Relaxed structures from a DFT study of the reaction Si-H* + SiH3(NiPr2) → Si-SiH3* + HNiPr2 (ligand exchange on a hydrogen-ended surface) on Si(111), with one H on each top Si atom

They can include metastable forms, forms that only their symmetry keeps from distorting, and reference structures, such as a clean host or a free molecule. Many lattices were held, and may come from another functional. Learned potentials proposed many of the starting structures, and made any amorphous part.

A slab (20 H and 55 Si atoms), relaxed in r2SCAN+rVV10 with the first 27 atoms held:
75
Lattice="11.531 0 0 -5.7655 9.9861 0 0 0 30" pbc="T T F"
H 1.922 1.11 6
H 5.766 1.11 6
H 9.609 1.11 6
H 0 4.438 6
H 3.844 4.438 6
H 7.687 4.438 6
H -1.922 7.767 6
H 1.922 7.767 6
H 5.766 7.767 6
Si 1.922 1.11 7.496
Si 5.766 1.11 7.496
Si 9.609 1.11 7.496
Si 0 4.438 7.496
Si 3.844 4.438 7.496
Si 7.687 4.438 7.496
Si -1.922 7.767 7.496
Si 1.922 7.767 7.496
Si 5.766 7.767 7.496
Si 0 0 8.28
Si 3.844 0 8.28
Si 7.687 0 8.28
Si -1.922 3.329 8.28
Si 1.922 3.329 8.28
Si 5.766 3.329 8.28
Si -3.844 6.658 8.28
Si 0 6.658 8.28
Si 3.844 6.658 8.28
Si -1.92 3.328 10.627
Si 1.923 3.326 10.628
Si 5.767 3.328 10.627
Si -3.843 6.656 10.628
Si 0.001 6.657 10.626
Si 3.845 6.656 10.627
Si -5.765 9.985 10.627
Si -1.922 9.985 10.628
Si 1.923 9.984 10.627
Si 0.001 2.218 11.414
Si 3.845 2.217 11.413
Si 7.689 2.216 11.411
Si -1.919 5.547 11.411
Si 1.924 5.546 11.41
Si 5.767 5.546 11.414
Si -3.844 8.875 11.415
Si 0.002 8.875 11.411
Si 3.846 8.875 11.41
Si 0.001 2.216 13.765
Si 3.846 2.217 13.765
Si 7.689 2.219 13.758
Si -1.921 5.545 13.76
Si 1.925 5.544 13.758
Si 5.77 5.545 13.764
Si -3.843 8.875 13.766
Si 0.005 8.874 13.76
Si 3.846 8.872 13.759
Si 1.924 1.109 14.527
Si 5.769 1.106 14.522
Si 9.609 1.104 14.522
Si 0.003 4.436 14.522
Si 3.846 4.435 14.523
Si 7.691 4.436 14.536
Si -1.918 7.765 14.522
Si 1.926 7.762 14.52
Si 5.768 7.765 14.525
H 1.924 1.11 16.022
H 5.772 1.103 16.018
H 9.609 1.095 16.017
H 0.008 4.442 16.018
H 3.837 4.434 16.017
H -1.912 7.769 16.017
H 1.927 7.76 16.016
H 5.762 7.771 16.02
Si 7.713 4.43 16.875
H 8.888 3.668 17.368
H 6.477 3.802 17.406
H 7.8 5.822 17.387
